Y2PCl3 (P4/mmm)

The formula and the starting structure were drawn at random, so another structure may well be more stable.

How was it computed?
PBEsol: plane-wave DFT (VASP), gave the structure
MACE-MPA-0: machine-learned potential, relaxed for itself
rSCAN: meta-GGA DFT (Quantum ESPRESSO), at the PBEsol geometry

Computing times, on virtual CPUs of a shared server
Method | k-points | One run
PBEsol (VASP) | 6×6×7 | not given
rSCAN (Quantum ESPRESSO) | 6×6×7 | 5.2 min on 1 CPU
MACE-MPA-0 | n/a | under 1 s on 1 CPU
One run is the wall time to compute the 6-atom cell from scratch, at fixed geometry with those k-points, plus any analysis of its bands, orbitals and charges, which differs between methods.

The density of states is a broadened average over interpolated bands, and can be 20% or more from the value at the Fermi level itself. The formation energy's elemental references include orthorhombic P. The k-mesh alone can make changes of about 3% in the density of states, so its trend here is hardly resolved.

Where are the atoms?
The crystal is tetragonal (P4/mmm). Its primitive cell in POSCAR format:
Y2PCl3
1.0
0 0 5.4711
-5.4711 0 0
0 -5.2306 0
P Cl Y
1 3 2
Direct
0.5 0.5 0
0 0.5 0.5
0 0 0
0.5 0 0.5
0.5 0 0
0 0.5 0

What is known of its stability?
At 0 K, PBEsol finds no imaginary vibration at the zone centre, though MACE-MPA-0 finds it unstable, with imaginary vibration in a supercell of 48 atoms (down to 31i cm⁻¹).

What does the calculation predict?
Property | PBEsol | MACE-MPA-0 | rSCAN
Formation energy (eV/atom) | −1.798 | −1.879 | n/a
Volume per atom (Å³) | 26.09 | 27.75 | n/a
Bulk modulus (GPa) | n/a | 54 | n/a
Density of states at E_F (states/eV per atom) | 0.24 | n/a | 0.17
Highest phonon at Γ (cm⁻¹) | 260 | 244 | n/a

It has no band gap in PBEsol, and the states at the Fermi level are mainly P p and Y d.